Relaxed point defects in Hg3CdTe4 (P-43m)

Each is one defect in a periodic cell, named by the atoms that it adds and removes. Nearby atoms may have rearranged, and its site needn't be the most stable one. Unless it was free, the lattice is the bulk crystal's, which may come from another functional.

One interstitial Cl atom (Cd6ClHg18Te24, charge +1), loosely relaxed in r2SCAN+rVV10:
49
Lattice="6.5247 -6.5247 6.5247 6.5247 -6.5247 -6.5247 6.5247 13.0494 0" pbc="T T T"
Te 11.234 4.665 -4.916
Te 8.216 1.507 -4.792
Te 11.282 -1.844 -4.747
Te 9.092 -3.861 -4.644
Cl 7.056 -5.615 -4.518
Hg 9.959 6.607 -3.371
Hg 10.285 -6.249 -3.338
Hg 6.688 3.382 -3.332
Hg 13.118 3.479 -3.228
Hg 10.022 0.065 -3.144
Hg 13.109 -3.129 -3.031
Hg 6.369 -2.82 -2.804
Te 5.106 1.488 -1.852
Te 8.293 -7.908 -1.781
Te 8.219 4.99 -1.651
Te 1.677 -1.546 -1.582
Te 14.796 -1.504 -1.57
Te 4.911 -4.887 -1.535
Te 11.557 1.72 -1.545
Te 11.658 -4.888 -1.362
Te 8.29 -1.462 -1.402
Hg 3.131 3.042 -0.856
Hg 16.035 3.182 -0.227
Hg 16.119 -3.501 -0.138
Cd 19.231 -0.266 -0.132
Hg 9.708 3.223 -0.069
Hg 9.465 9.491 -0.065
Hg 9.73 -3.405 0.045
Cd 6.382 6.33 -0.005
Cd 13.072 6.439 0.021
Cd 13.067 -0.021 0.084
Cd 13.16 -6.745 0.208
Cd 6.472 0.05 0.177
Te 4.705 -1.681 1.482
Te 11.409 -8.439 1.557
Te 11.421 -1.686 1.611
Te 11.413 4.81 1.604
Te 8.101 -4.949 1.698
Te 14.666 1.662 1.677
Te 8.088 1.754 1.697
Te 7.929 8.018 1.72
Hg 9.898 -6.65 3.062
Hg 6.41 -3.142 3.125
Hg 9.896 0.133 3.072
Hg 9.909 6.587 3.136
Hg 13.106 3.36 3.342
Te 8.107 -1.486 4.682
Te 4.892 -4.841 4.85
Te 11.462 1.592 4.886

One interstitial Cl atom (Cd6ClHg18Te24, atomic moments summing to 0.7 μB), loosely relaxed in r2SCAN+rVV10:
49
Lattice="6.5247 -6.5247 6.5247 6.5247 -6.5247 -6.5247 6.5247 13.0494 0" pbc="T T T"
Te 11.148 4.611 -4.983
Te 8.164 1.486 -4.756
Cl 6.866 -5.991 -4.505
Te 8.978 -4.024 -4.337
Hg 6.619 3.33 -3.278
Hg 13.043 3.395 -3.316
Hg 9.909 6.525 -3.334
Hg 10.041 -6.436 -3.208
Hg 13.008 -3.1 -3.202
Hg 10.007 -0.003 -3.169
Hg 6.549 -2.975 -3.082
Te 8.202 -8.045 -1.72
Te 4.957 -4.856 -1.661
Te 4.989 1.575 -1.725
Te 1.66 -1.613 -1.646
Te 14.732 -1.571 -1.617
Te 11.536 1.702 -1.572
Te 8.202 4.968 -1.635
Te 11.639 -4.869 -1.45
Te 8.239 -1.426 -1.424
Hg 3.151 3.139 -0.401
Hg 16.074 -3.544 -0.119
Hg 16.181 3.231 -0.129
Hg 9.74 9.677 -0.063
Cd 6.54 -6.521 -0.026
Hg 9.81 -3.292 -0.02
Cd 13.094 0.002 0.043
Hg 9.752 3.252 -0.039
Cd 6.541 6.538 0.01
Cd 13.115 -6.648 0.133
Cd 6.514 0.116 0.152
Te 11.378 -8.275 1.589
Te 8.162 -4.895 1.614
Te 4.828 -1.628 1.558
Te 11.456 -1.649 1.62
Te 4.879 4.891 1.553
Te 11.434 4.891 1.584
Te 14.709 1.638 1.654
Te 8.143 1.756 1.713
Te 8.122 8.175 1.653
Hg 9.822 -6.551 3.174
Hg 6.5 -3.224 3.158
Hg 9.849 0.049 3.155
Hg 13.066 3.299 3.242
Hg 9.83 6.546 3.19
Te 4.898 -4.857 4.841
Te 8.122 -1.554 4.771
Te 11.455 1.615 4.859
Cd 12.692 6.189 6.301
